Relaxed structures from a DFT study of these cases:
- a single Cu adatom on bare Ge(100), with buckled dimers (p(2×2))
- a 2-atom Cu cluster on bare Ge(100), with buckled dimers (p(2×2))
- a 3-atom Cu cluster on bare Ge(100), with buckled dimers (p(2×2))
- a 4-atom Cu cluster on bare Ge(100), with buckled dimers (p(2×2))
- a 5-atom Cu cluster on bare Ge(100), with buckled dimers (p(2×2))
- a 6-atom Cu cluster on bare Ge(100), with buckled dimers (p(2×2))

They can include metastable forms and reference structures, such as a clean host or a free molecule. Learned potentials proposed many of the starting structures, and made any amorphous part.

A slab (Cu4Ge56H16), relaxed in r2SCAN+rVV10 with the first 32 atoms held:
76
Lattice="11.3135 0 0 0 11.3135 0 0 0 28.2" pbc="T T F"
H 3.683 0.842 2.007
H 9.322 0.855 2
H 4.815 1.974 2.007
H 10.459 1.992 2
H 0.855 3.665 2
H 6.499 3.683 2.007
H 1.992 4.802 2
H 7.63 4.815 2.007
H 3.665 6.512 2
H 9.34 6.499 2.007
H 4.802 7.648 2
H 10.472 7.63 2.007
H 0.842 9.34 2.007
H 6.512 9.322 2
H 1.974 10.472 2.007
H 7.648 10.459 2
Ge 2.828 0 2.938
Ge 8.485 0 2.938
Ge 0 2.828 2.938
Ge 5.657 2.828 2.938
Ge 2.828 5.657 2.938
Ge 8.485 5.657 2.938
Ge 0 8.485 2.938
Ge 5.657 8.485 2.938
Ge 1.414 1.414 4.352
Ge 7.071 1.414 4.352
Ge 4.243 4.242 4.352
Ge 9.899 4.242 4.352
Ge 1.414 7.071 4.352
Ge 7.071 7.071 4.352
Ge 4.243 9.899 4.352
Ge 9.899 9.899 4.352
Ge 11.285 0.035 5.76
Ge 2.802 2.838 5.76
Ge 8.522 2.797 5.76
Ge 0.006 5.633 5.76
Ge 5.651 5.674 5.753
Ge 2.849 8.476 5.752
Ge 8.457 8.511 5.764
Ge 5.681 11.288 5.765
Ge 4.236 1.391 7.102
Ge 7.103 4.247 7.087
Ge 9.874 7.065 7.102
Ge 1.419 9.925 7.085
Ge 1.365 4.194 7.232
Ge 4.274 7.101 7.214
Ge 9.875 1.389 7.28
Ge 7.106 9.936 7.272
Ge 5.697 2.794 8.431
Ge 11.276 8.526 8.429
Ge 2.799 0.028 8.521
Ge 8.511 5.631 8.526
Ge 2.824 5.653 8.544
Ge 11.267 2.781 8.748
Ge 5.699 8.527 8.702
Ge 8.484 11.311 8.826
Ge 4.354 4.245 9.806
Ge 1.409 7.176 9.8
Ge 1.333 1.21 10.105
Ge 9.702 4.166 10.105
Ge 7.082 6.978 10.078
Ge 4.148 9.911 10.072
Ge 7.079 1.651 10.162
Ge 10.135 9.905 10.161
Ge 4.911 0.788 10.972
Ge 9.267 7.745 10.983
Ge 3.07 2.606 11.222
Ge 11.086 5.906 11.225
Ge 5.966 5.262 11.467
Ge 2.429 8.792 11.451
Ge 7.948 3.388 11.816
Ge 0.559 10.77 11.82
Cu 4.244 7.077 12.007
Cu 1.388 4.219 12.15
Cu 3.713 4.75 12.201
Cu 1.917 6.546 12.203

A slab (Cu4Ge56H16), relaxed in r2SCAN+rVV10 with the first 32 atoms held:
76
Lattice="11.3135 0 0 0 11.3135 0 0 0 28.2" pbc="T T F"
H 3.683 0.842 2.007
H 9.322 0.855 2
H 4.815 1.974 2.007
H 10.459 1.992 2
H 0.855 3.665 2
H 6.499 3.683 2.007
H 1.992 4.802 2
H 7.63 4.815 2.007
H 3.665 6.512 2
H 9.34 6.499 2.007
H 4.802 7.648 2
H 10.472 7.63 2.007
H 0.842 9.34 2.007
H 6.512 9.322 2
H 1.974 10.472 2.007
H 7.648 10.459 2
Ge 2.828 0 2.938
Ge 8.485 0 2.938
Ge 0 2.828 2.938
Ge 5.657 2.828 2.938
Ge 2.828 5.657 2.938
Ge 8.485 5.657 2.938
Ge 0 8.485 2.938
Ge 5.657 8.485 2.938
Ge 1.414 1.414 4.352
Ge 7.071 1.414 4.352
Ge 4.243 4.242 4.352
Ge 9.899 4.242 4.352
Ge 1.414 7.071 4.352
Ge 7.071 7.071 4.352
Ge 4.243 9.899 4.352
Ge 9.899 9.899 4.352
Ge 11.293 0.021 5.756
Ge 2.833 2.811 5.763
Ge 8.496 2.821 5.753
Ge 0.004 5.645 5.756
Ge 5.658 5.677 5.759
Ge 2.842 8.493 5.756
Ge 8.446 8.511 5.768
Ge 5.689 11.266 5.763
Ge 4.25 1.365 7.103
Ge 7.1 4.254 7.12
Ge 9.868 7.059 7.097
Ge 1.417 9.934 7.115
Ge 9.829 1.363 7.224
Ge 1.412 4.229 7.208
Ge 4.335 7.177 7.201
Ge 7.07 9.894 7.299
Ge 5.706 2.77 8.433
Ge 11.272 8.512 8.427
Ge 2.954 5.703 8.547
Ge 8.46 5.697 8.543
Ge 2.864 11.281 8.546
Ge 11.231 2.714 8.705
Ge 5.684 8.527 8.833
Ge 8.473 11.296 8.797
Cu 0.833 4.885 9.607
Ge 4.347 4.169 9.837
Ge 1.44 7.241 9.842
Ge 6.799 1.319 10.145
Ge 1.491 1.393 10.079
Ge 9.787 4.271 10.094
Ge 9.868 9.662 10.128
Ge 7.247 7.085 10.168
Ge 4.239 10.079 10.188
Ge 0.699 10.525 10.934
Ge 7.62 3.476 10.966
Ge 3.222 2.572 11.421
Ge 6.003 5.321 11.414
Ge 11.016 6.033 11.525
Ge 2.498 8.857 11.516
Ge 5.062 0.55 11.838
Ge 9.029 7.934 11.787
Cu 1.497 4.293 12.014
Cu 3.831 4.822 12.223
Cu 1.978 6.645 12.207

A slab (Cu4Ge56H16), relaxed in r2SCAN+rVV10 with the first 32 atoms held:
76
Lattice="11.3135 0 0 0 11.3135 0 0 0 28.2" pbc="T T F"
H 3.683 0.842 2.007
H 9.322 0.855 2
H 4.815 1.974 2.007
H 10.459 1.992 2
H 0.855 3.665 2
H 6.499 3.683 2.007
H 1.992 4.802 2
H 7.63 4.815 2.007
H 3.665 6.512 2
H 9.34 6.499 2.007
H 4.802 7.648 2
H 10.472 7.63 2.007
H 0.842 9.34 2.007
H 6.512 9.322 2
H 1.974 10.472 2.007
H 7.648 10.459 2
Ge 2.828 0 2.938
Ge 8.485 0 2.938
Ge 0 2.828 2.938
Ge 5.657 2.828 2.938
Ge 2.828 5.657 2.938
Ge 8.485 5.657 2.938
Ge 0 8.485 2.938
Ge 5.657 8.485 2.938
Ge 1.414 1.414 4.352
Ge 7.071 1.414 4.352
Ge 4.243 4.242 4.352
Ge 9.899 4.242 4.352
Ge 1.414 7.071 4.352
Ge 7.071 7.071 4.352
Ge 4.243 9.899 4.352
Ge 9.899 9.899 4.352
Ge 8.512 2.803 5.741
Ge 2.86 8.472 5.747
Ge 11.287 0.018 5.75
Ge 2.822 2.834 5.77
Ge 0.004 5.647 5.772
Ge 5.642 5.685 5.758
Ge 8.44 8.524 5.784
Ge 5.684 11.273 5.759
Ge 4.259 1.391 7.087
Ge 7.086 4.23 7.07
Ge 9.893 7.093 7.125
Ge 1.48 9.967 7.07
Ge 9.836 1.357 7.227
Ge 1.409 4.253 7.247
Ge 4.312 7.156 7.234
Ge 7.042 9.888 7.304
Ge 5.721 2.771 8.432
Ge 2.879 0.004 8.52
Ge 8.38 5.68 8.527
Ge 0.102 8.546 8.453
Ge 2.942 5.711 8.638
Ge 11.225 2.75 8.679
Ge 5.631 8.547 8.845
Ge 8.462 11.278 8.777
Cu 0.824 4.94 9.717
Cu 10.245 6.851 9.827
Ge 4.369 4.15 9.859
Ge 1.444 1.372 10.024
Ge 6.791 1.28 10.132
Ge 9.77 4.246 10.105
Ge 1.504 7.246 10.073
Ge 9.874 9.671 10.131
Ge 7.172 7.061 10.188
Ge 4.124 10.046 10.193
Ge 7.627 3.435 10.93
Ge 0.707 10.509 10.916
Ge 3.224 2.465 11.349
Ge 6.042 5.247 11.484
Ge 2.454 8.89 11.726
Ge 5.043 0.498 11.805
Ge 11.049 5.799 11.829
Ge 8.967 7.943 11.786
Cu 1.633 4.225 11.982
Cu 4.013 4.462 12.346

A slab (Cu4Ge56H16), relaxed in PBEsol with the first 32 atoms held:
76
Lattice="11.3135 0 0 0 11.3135 0 0 0 28.2" pbc="T T F"
H 3.683 0.842 2.007
H 9.322 0.855 2
H 4.815 1.974 2.007
H 10.459 1.992 2
H 0.855 3.665 2
H 6.499 3.683 2.007
H 1.992 4.802 2
H 7.63 4.815 2.007
H 3.665 6.512 2
H 9.34 6.499 2.007
H 4.802 7.648 2
H 10.472 7.63 2.007
H 0.842 9.34 2.007
H 6.512 9.322 2
H 1.974 10.472 2.007
H 7.648 10.459 2
Ge 2.828 0 2.938
Ge 8.485 0 2.938
Ge 0 2.828 2.938
Ge 5.657 2.828 2.938
Ge 2.828 5.657 2.938
Ge 8.485 5.657 2.938
Ge 0 8.485 2.938
Ge 5.657 8.485 2.938
Ge 1.414 1.414 4.352
Ge 7.071 1.414 4.352
Ge 4.243 4.242 4.352
Ge 9.899 4.242 4.352
Ge 1.414 7.071 4.352
Ge 7.071 7.071 4.352
Ge 4.243 9.899 4.352
Ge 9.899 9.899 4.352
Ge 11.285 0.034 5.763
Ge 2.801 2.838 5.766
Ge 8.524 2.795 5.763
Ge 0.006 5.633 5.767
Ge 5.655 5.67 5.757
Ge 2.847 8.478 5.758
Ge 8.458 8.511 5.771
Ge 5.681 11.289 5.77
Ge 4.228 1.385 7.116
Ge 7.104 4.242 7.099
Ge 9.868 7.059 7.118
Ge 1.419 9.93 7.099
Ge 1.359 4.19 7.244
Ge 4.279 7.103 7.215
Ge 9.875 1.385 7.284
Ge 7.111 9.941 7.281
Ge 5.7 2.781 8.446
Ge 11.266 8.531 8.448
Ge 2.827 5.655 8.544
Ge 2.802 0.021 8.554
Ge 8.506 5.629 8.553
Ge 5.701 8.527 8.707
Ge 8.488 0.003 8.842
Ge 11.261 2.774 8.766
Ge 4.359 4.256 9.809
Ge 1.426 7.186 9.809
Ge 1.321 1.203 10.136
Ge 9.685 4.144 10.133
Ge 7.078 6.987 10.098
Ge 4.157 9.901 10.099
Ge 7.095 1.663 10.187
Ge 10.15 9.928 10.19
Ge 4.91 0.801 10.966
Ge 9.293 7.739 10.964
Ge 3.071 2.617 11.217
Ge 11.103 5.891 11.214
Ge 5.958 5.264 11.487
Ge 2.434 8.786 11.49
Ge 7.923 3.408 11.855
Ge 0.582 10.755 11.858
Cu 4.245 7.074 11.974
Cu 1.393 4.217 12.136
Cu 3.712 4.751 12.212
Cu 1.923 6.536 12.206

A slab (Cu4Ge56H16), relaxed in rev-vdW-DF2 with the first 32 atoms held:
76
Lattice="11.3135 0 0 0 11.3135 0 0 0 28.2" pbc="T T F"
H 3.683 0.842 2.007
H 9.322 0.855 2
H 4.815 1.974 2.007
H 10.459 1.992 2
H 0.855 3.665 2
H 6.499 3.683 2.007
H 1.992 4.802 2
H 7.63 4.815 2.007
H 3.665 6.512 2
H 9.34 6.499 2.007
H 4.802 7.648 2
H 10.472 7.63 2.007
H 0.842 9.34 2.007
H 6.512 9.322 2
H 1.974 10.472 2.007
H 7.648 10.459 2
Ge 2.828 0 2.938
Ge 8.485 0 2.938
Ge 0 2.828 2.938
Ge 5.657 2.828 2.938
Ge 2.828 5.657 2.938
Ge 8.485 5.657 2.938
Ge 0 8.485 2.938
Ge 5.657 8.485 2.938
Ge 1.414 1.414 4.352
Ge 7.071 1.414 4.352
Ge 4.243 4.242 4.352
Ge 9.899 4.242 4.352
Ge 1.414 7.071 4.352
Ge 7.071 7.071 4.352
Ge 4.243 9.899 4.352
Ge 9.899 9.899 4.352
Ge 11.288 0.031 5.793
Ge 2.804 2.838 5.8
Ge 8.52 2.8 5.794
Ge 0.008 5.634 5.799
Ge 5.654 5.671 5.785
Ge 2.846 8.478 5.786
Ge 8.46 8.507 5.8
Ge 5.677 11.291 5.8
Ge 4.233 1.388 7.183
Ge 7.101 4.249 7.16
Ge 9.873 7.062 7.183
Ge 1.422 9.925 7.16
Ge 9.875 1.386 7.333
Ge 1.368 4.197 7.304
Ge 4.272 7.096 7.268
Ge 7.109 9.937 7.33
Ge 5.705 2.787 8.542
Ge 11.275 8.53 8.545
Ge 2.804 0.019 8.644
Ge 8.507 5.63 8.646
Ge 2.834 5.656 8.65
Ge 11.265 2.775 8.837
Ge 5.696 8.519 8.78
Ge 8.487 11.311 8.913
Ge 1.434 7.187 9.948
Ge 4.365 4.255 9.952
Ge 1.307 1.198 10.242
Ge 9.687 4.129 10.24
Ge 7.057 6.982 10.218
Ge 4.156 9.88 10.215
Ge 7.106 1.648 10.294
Ge 10.137 9.932 10.297
Ge 4.923 0.773 11.122
Ge 9.261 7.751 11.124
Ge 3.059 2.61 11.372
Ge 11.096 5.885 11.362
Ge 5.976 5.248 11.658
Ge 2.424 8.8 11.655
Ge 7.971 3.358 12.015
Ge 0.534 10.799 12.018
Cu 4.256 7.086 12.203
Cu 1.373 4.197 12.364
Cu 3.72 4.735 12.439
Cu 1.903 6.546 12.437

A slab (Cu4Ge56H16), relaxed in PBEsol with the first 32 atoms held:
76
Lattice="11.3135 0 0 0 11.3135 0 0 0 28.2" pbc="T T F"
H 3.683 0.842 2.007
H 9.322 0.855 2
H 4.815 1.974 2.007
H 10.459 1.992 2
H 0.855 3.665 2
H 6.499 3.683 2.007
H 1.992 4.802 2
H 7.63 4.815 2.007
H 3.665 6.512 2
H 9.34 6.499 2.007
H 4.802 7.648 2
H 10.472 7.63 2.007
H 0.842 9.34 2.007
H 6.512 9.322 2
H 1.974 10.472 2.007
H 7.648 10.459 2
Ge 2.828 0 2.938
Ge 8.485 0 2.938
Ge 0 2.828 2.938
Ge 5.657 2.828 2.938
Ge 2.828 5.657 2.938
Ge 8.485 5.657 2.938
Ge 0 8.485 2.938
Ge 5.657 8.485 2.938
Ge 1.414 1.414 4.352
Ge 7.071 1.414 4.352
Ge 4.243 4.242 4.352
Ge 9.899 4.242 4.352
Ge 1.414 7.071 4.352
Ge 7.071 7.071 4.352
Ge 4.243 9.899 4.352
Ge 9.899 9.899 4.352
Ge 8.512 2.802 5.746
Ge 11.282 0.022 5.753
Ge 2.824 2.832 5.778
Ge 0.001 5.65 5.779
Ge 5.64 5.686 5.764
Ge 2.864 8.47 5.751
Ge 8.439 8.522 5.792
Ge 5.684 11.272 5.763
Ge 4.27 1.395 7.104
Ge 7.093 4.237 7.08
Ge 9.899 7.098 7.149
Ge 1.502 9.992 7.068
Ge 9.83 1.353 7.24
Ge 4.318 7.16 7.247
Ge 1.406 4.255 7.256
Ge 7.036 9.883 7.311
Ge 5.739 2.772 8.458
Ge 0.124 8.568 8.455
Ge 2.878 0.022 8.551
Ge 2.946 5.705 8.649
Ge 8.381 5.675 8.564
Ge 11.214 2.756 8.695
Ge 8.456 11.264 8.791
Ge 5.635 8.546 8.871
Cu 0.786 4.97 9.673
Cu 10.269 6.867 9.808
Ge 4.372 4.152 9.883
Ge 1.43 1.389 10.056
Ge 9.75 4.223 10.138
Ge 1.52 7.252 10.082
Ge 9.865 9.641 10.142
Ge 6.753 1.224 10.156
Ge 7.187 7.067 10.228
Ge 4.109 10.035 10.216
Ge 7.574 3.408 10.92
Ge 0.708 10.494 10.901
Ge 3.231 2.461 11.372
Ge 6.032 5.253 11.52
Ge 5.003 0.489 11.85
Ge 11.026 5.766 11.837
Ge 9.026 7.888 11.815
Ge 2.44 8.887 11.761
Cu 1.657 4.263 11.899
Cu 4.019 4.445 12.385

A slab (Cu4Ge56H16), relaxed in rev-vdW-DF2 with the first 32 atoms held:
76
Lattice="11.3135 0 0 0 11.3135 0 0 0 28.2" pbc="T T F"
H 3.683 0.842 2.007
H 9.322 0.855 2
H 4.815 1.974 2.007
H 10.459 1.992 2
H 0.855 3.665 2
H 6.499 3.683 2.007
H 1.992 4.802 2
H 7.63 4.815 2.007
H 3.665 6.512 2
H 9.34 6.499 2.007
H 4.802 7.648 2
H 10.472 7.63 2.007
H 0.842 9.34 2.007
H 6.512 9.322 2
H 1.974 10.472 2.007
H 7.648 10.459 2
Ge 2.828 0 2.938
Ge 8.485 0 2.938
Ge 0 2.828 2.938
Ge 5.657 2.828 2.938
Ge 2.828 5.657 2.938
Ge 8.485 5.657 2.938
Ge 0 8.485 2.938
Ge 5.657 8.485 2.938
Ge 1.414 1.414 4.352
Ge 7.071 1.414 4.352
Ge 4.243 4.242 4.352
Ge 9.899 4.242 4.352
Ge 1.414 7.071 4.352
Ge 7.071 7.071 4.352
Ge 4.243 9.899 4.352
Ge 9.899 9.899 4.352
Ge 11.286 0.019 5.782
Ge 2.822 2.833 5.809
Ge 8.505 2.813 5.779
Ge 0.003 5.648 5.809
Ge 5.642 5.681 5.796
Ge 2.86 8.474 5.787
Ge 8.442 8.52 5.813
Ge 5.681 11.276 5.795
Ge 1.49 9.989 7.142
Ge 4.267 1.398 7.171
Ge 7.101 4.252 7.16
Ge 9.891 7.094 7.198
Ge 9.833 1.359 7.285
Ge 1.403 4.252 7.32
Ge 4.311 7.15 7.3
Ge 7.04 9.882 7.358
Ge 0.092 8.555 8.533
Ge 5.747 2.771 8.557
Ge 2.866 0.027 8.65
Ge 2.936 5.688 8.731
Ge 8.41 5.7 8.655
Ge 11.215 2.764 8.771
Ge 5.63 8.545 8.939
Ge 8.466 11.267 8.861
Cu 0.763 5.005 9.903
Ge 4.389 4.164 10.014
Cu 10.295 6.948 10.098
Ge 1.44 1.427 10.193
Ge 9.702 4.198 10.223
Ge 1.546 7.277 10.18
Ge 6.751 1.184 10.273
Ge 7.182 7.094 10.337
Ge 9.881 9.676 10.259
Ge 4.109 10.024 10.326
Ge 7.541 3.381 11.092
Ge 0.728 10.527 11.079
Ge 3.267 2.481 11.536
Ge 6.004 5.291 11.676
Ge 2.469 8.855 11.937
Ge 5.027 0.442 12.015
Ge 8.941 7.987 11.997
Cu 1.631 4.251 12.135
Ge 10.901 5.664 12.07
Cu 3.999 4.489 12.644

A slab (Cu5Ge56H16, net moment 1 μB), relaxed in r2SCAN+rVV10 with the first 32 atoms held:
77
Lattice="11.3135 0 0 0 11.3135 0 0 0 28.2" pbc="T T F"
H 3.683 0.842 2.007
H 9.322 0.855 2
H 4.815 1.974 2.007
H 10.459 1.992 2
H 0.855 3.665 2
H 6.499 3.683 2.007
H 1.992 4.802 2
H 7.63 4.815 2.007
H 3.665 6.512 2
H 9.34 6.499 2.007
H 4.802 7.648 2
H 10.472 7.63 2.007
H 0.842 9.34 2.007
H 6.512 9.322 2
H 1.974 10.472 2.007
H 7.648 10.459 2
Ge 2.828 0 2.938
Ge 8.485 0 2.938
Ge 0 2.828 2.938
Ge 5.657 2.828 2.938
Ge 2.828 5.657 2.938
Ge 8.485 5.657 2.938
Ge 0 8.485 2.938
Ge 5.657 8.485 2.938
Ge 1.414 1.414 4.352
Ge 7.071 1.414 4.352
Ge 4.243 4.242 4.352
Ge 9.899 4.242 4.352
Ge 1.414 7.071 4.352
Ge 7.071 7.071 4.352
Ge 4.243 9.899 4.352
Ge 9.899 9.899 4.352
Ge 0.027 5.638 5.74
Ge 11.287 0.014 5.756
Ge 2.829 2.837 5.76
Ge 8.477 2.825 5.766
Ge 5.632 5.68 5.773
Ge 2.874 8.454 5.76
Ge 8.457 8.517 5.755
Ge 5.675 11.285 5.762
Ge 4.271 1.414 7.123
Ge 7.031 4.243 7.141
Ge 9.893 7.063 7.061
Ge 1.428 9.884 7.073
Ge 9.85 1.388 7.214
Ge 1.462 4.281 7.209
Ge 4.285 7.107 7.291
Ge 7.037 9.873 7.262
Ge 0.027 8.452 8.426
Ge 11.283 2.87 8.532
Ge 8.417 5.743 8.453
Ge 2.83 11.282 8.47
Ge 5.663 2.805 8.566
Ge 2.901 5.671 8.721
Ge 8.414 11.301 8.696
Ge 5.671 8.496 8.846
Ge 1.528 1.516 9.81
Ge 9.846 4.361 9.802
Ge 9.837 9.67 9.88
Ge 1.324 7.074 10.048
Ge 6.884 1.337 10.13
Ge 4.334 4.191 10.123
Ge 7.238 7.007 10.208
Ge 4.258 10.145 10.178
Ge 2.11 9.242 10.952
Ge 8.23 3.103 11.246
Ge 0.282 11.056 11.158
Ge 6.356 4.985 11.411
Ge 10.921 5.958 11.437
Ge 3.122 2.502 11.481
Ge 9.071 7.914 11.678
Ge 5.103 0.576 11.831
Cu 1.381 4.251 12.09
Cu 9.807 1.309 12.159
Cu 0.851 1.904 12.168
Cu 10.376 3.672 12.186
Cu 9.796 10.069 12.305

A slab (Cu5Ge56H16, net moment 1 μB), relaxed in r2SCAN+rVV10 with the first 32 atoms held:
77
Lattice="11.3135 0 0 0 11.3135 0 0 0 28.2" pbc="T T F"
H 3.683 0.842 2.007
H 9.322 0.855 2
H 4.815 1.974 2.007
H 10.459 1.992 2
H 0.855 3.665 2
H 6.499 3.683 2.007
H 1.992 4.802 2
H 7.63 4.815 2.007
H 3.665 6.512 2
H 9.34 6.499 2.007
H 4.802 7.648 2
H 10.472 7.63 2.007
H 0.842 9.34 2.007
H 6.512 9.322 2
H 1.974 10.472 2.007
H 7.648 10.459 2
Ge 2.828 0 2.938
Ge 8.485 0 2.938
Ge 0 2.828 2.938
Ge 5.657 2.828 2.938
Ge 2.828 5.657 2.938
Ge 8.485 5.657 2.938
Ge 0 8.485 2.938
Ge 5.657 8.485 2.938
Ge 1.414 1.414 4.352
Ge 7.071 1.414 4.352
Ge 4.243 4.242 4.352
Ge 9.899 4.242 4.352
Ge 1.414 7.071 4.352
Ge 7.071 7.071 4.352
Ge 4.243 9.899 4.352
Ge 9.899 9.899 4.352
Ge 11.311 5.647 5.747
Ge 11.292 0.019 5.777
Ge 2.818 2.825 5.755
Ge 8.522 2.791 5.762
Ge 5.667 5.661 5.764
Ge 2.839 8.494 5.76
Ge 8.456 8.512 5.756
Ge 5.673 11.295 5.754
Ge 4.229 1.367 7.116
Ge 7.105 4.23 7.103
Ge 9.897 7.096 7.094
Ge 1.433 9.935 7.137
Ge 1.342 4.18 7.183
Ge 4.279 7.113 7.207
Ge 7.12 9.965 7.245
Ge 9.867 1.378 7.287
Ge 5.702 2.777 8.438
Ge 2.791 5.609 8.52
Ge 8.491 5.676 8.482
Ge 11.265 8.551 8.463
Ge 2.826 0.012 8.578
Ge 11.302 2.751 8.727
Ge 5.765 8.605 8.759
Ge 8.495 11.3 8.852
Cu 3.576 7.84 9.599
Ge 4.257 4.148 9.789
Ge 1.253 7.059 9.839
Ge 9.842 4.29 10.036
Ge 1.405 1.286 10.146
Ge 7.24 7.088 10.056
Ge 6.803 1.368 10.185
Ge 10.12 9.871 10.194
Ge 4.277 10.141 10.183
Ge 7.659 3.543 10.951
Ge 5.885 5.402 11.255
Ge 3.179 2.542 11.371
Ge 9.186 7.882 11.412
Ge 10.996 5.948 11.477
Ge 2.421 8.806 11.531
Ge 0.54 10.826 11.772
Ge 5.058 0.596 11.889
Cu 4.215 7.125 12.024
Cu 1.43 4.188 12.065
Cu 3.749 4.768 12.209
Cu 1.905 6.531 12.225

A slab (Cu5Ge56H16, net moment 1 μB), relaxed in PBEsol with the first 32 atoms held:
77
Lattice="11.3135 0 0 0 11.3135 0 0 0 28.2" pbc="T T F"
H 3.683 0.842 2.007
H 9.322 0.855 2
H 4.815 1.974 2.007
H 10.459 1.992 2
H 0.855 3.665 2
H 6.499 3.683 2.007
H 1.992 4.802 2
H 7.63 4.815 2.007
H 3.665 6.512 2
H 9.34 6.499 2.007
H 4.802 7.648 2
H 10.472 7.63 2.007
H 0.842 9.34 2.007
H 6.512 9.322 2
H 1.974 10.472 2.007
H 7.648 10.459 2
Ge 2.828 0 2.938
Ge 8.485 0 2.938
Ge 0 2.828 2.938
Ge 5.657 2.828 2.938
Ge 2.828 5.657 2.938
Ge 8.485 5.657 2.938
Ge 0 8.485 2.938
Ge 5.657 8.485 2.938
Ge 1.414 1.414 4.352
Ge 7.071 1.414 4.352
Ge 4.243 4.242 4.352
Ge 9.899 4.242 4.352
Ge 1.414 7.071 4.352
Ge 7.071 7.071 4.352
Ge 4.243 9.899 4.352
Ge 9.899 9.899 4.352
Ge 0.026 5.639 5.744
Ge 11.285 0.014 5.761
Ge 2.832 2.834 5.766
Ge 8.477 2.825 5.774
Ge 5.63 5.681 5.78
Ge 2.877 8.451 5.766
Ge 8.457 8.515 5.761
Ge 5.674 11.287 5.767
Ge 4.275 1.415 7.144
Ge 9.891 7.06 7.077
Ge 1.424 9.879 7.081
Ge 9.847 1.384 7.226
Ge 7.025 4.241 7.158
Ge 1.466 4.283 7.211
Ge 4.291 7.112 7.304
Ge 7.037 9.872 7.266
Ge 0.036 8.442 8.449
Ge 11.279 2.879 8.534
Ge 8.408 5.743 8.479
Ge 2.831 11.27 8.489
Ge 5.672 2.802 8.606
Ge 2.901 5.668 8.728
Ge 8.408 11.297 8.713
Ge 5.681 8.5 8.861
Ge 1.547 1.546 9.807
Ge 9.843 4.35 9.827
Ge 9.814 9.646 9.893
Ge 1.323 7.053 10.076
Ge 6.876 1.31 10.171
Ge 4.342 4.216 10.152
Ge 7.249 7.024 10.243
Ge 4.273 10.152 10.201
Ge 2.099 9.253 10.937
Ge 0.278 11.075 11.134
Ge 8.25 3.067 11.289
Ge 6.384 4.975 11.436
Ge 3.133 2.51 11.502
Ge 10.921 5.936 11.477
Ge 9.092 7.898 11.733
Ge 5.077 0.593 11.866
Cu 1.396 4.245 12.061
Cu 9.832 1.285 12.155
Cu 0.869 1.898 12.167
Cu 10.402 3.647 12.2
Cu 9.814 10.068 12.3

A slab (Cu5Ge56H16), relaxed in rev-vdW-DF2 with the first 32 atoms held:
77
Lattice="11.3135 0 0 0 11.3135 0 0 0 28.2" pbc="T T F"
H 3.683 0.842 2.007
H 9.322 0.855 2
H 4.815 1.974 2.007
H 10.459 1.992 2
H 0.855 3.665 2
H 6.499 3.683 2.007
H 1.992 4.802 2
H 7.63 4.815 2.007
H 3.665 6.512 2
H 9.34 6.499 2.007
H 4.802 7.648 2
H 10.472 7.63 2.007
H 0.842 9.34 2.007
H 6.512 9.322 2
H 1.974 10.472 2.007
H 7.648 10.459 2
Ge 2.828 0 2.938
Ge 8.485 0 2.938
Ge 0 2.828 2.938
Ge 5.657 2.828 2.938
Ge 2.828 5.657 2.938
Ge 8.485 5.657 2.938
Ge 0 8.485 2.938
Ge 5.657 8.485 2.938
Ge 1.414 1.414 4.352
Ge 7.071 1.414 4.352
Ge 4.243 4.242 4.352
Ge 9.899 4.242 4.352
Ge 1.414 7.071 4.352
Ge 7.071 7.071 4.352
Ge 4.243 9.899 4.352
Ge 9.899 9.899 4.352
Ge 11.288 0.015 5.798
Ge 2.834 2.833 5.803
Ge 8.476 2.824 5.802
Ge 0.026 5.637 5.776
Ge 5.633 5.679 5.815
Ge 2.867 8.457 5.797
Ge 8.458 8.514 5.795
Ge 5.672 11.289 5.799
Ge 9.892 7.058 7.136
Ge 4.281 1.419 7.212
Ge 7.032 4.235 7.215
Ge 1.423 9.886 7.158
Ge 9.851 1.387 7.285
Ge 1.465 4.282 7.273
Ge 7.034 9.874 7.32
Ge 4.277 7.114 7.353
Ge 0.023 8.444 8.547
Ge 8.403 5.75 8.562
Ge 2.83 11.286 8.595
Ge 5.667 2.817 8.7
Ge 11.26 2.898 8.651
Ge 2.914 5.65 8.836
Ge 8.401 11.309 8.817
Ge 5.67 8.499 8.952
Ge 1.564 1.591 9.937
Ge 9.813 4.36 9.976
Ge 9.755 9.601 10.014
Ge 1.328 7.06 10.192
Ge 6.922 1.372 10.308
Ge 4.452 4.301 10.281
Ge 7.12 6.917 10.33
Ge 4.303 10.181 10.327
Ge 2.125 9.251 11.125
Ge 0.278 11.046 11.341
Ge 8.171 3.206 11.522
Ge 10.907 5.967 11.637
Ge 3.154 2.543 11.691
Ge 9.009 7.889 11.889
Ge 5.131 0.597 12.042
Ge 6.249 5.11 12.046
Cu 9.745 1.332 12.296
Cu 1.4 4.271 12.285
Cu 0.841 1.889 12.352
Cu 10.368 3.693 12.471
Cu 9.765 10.08 12.505
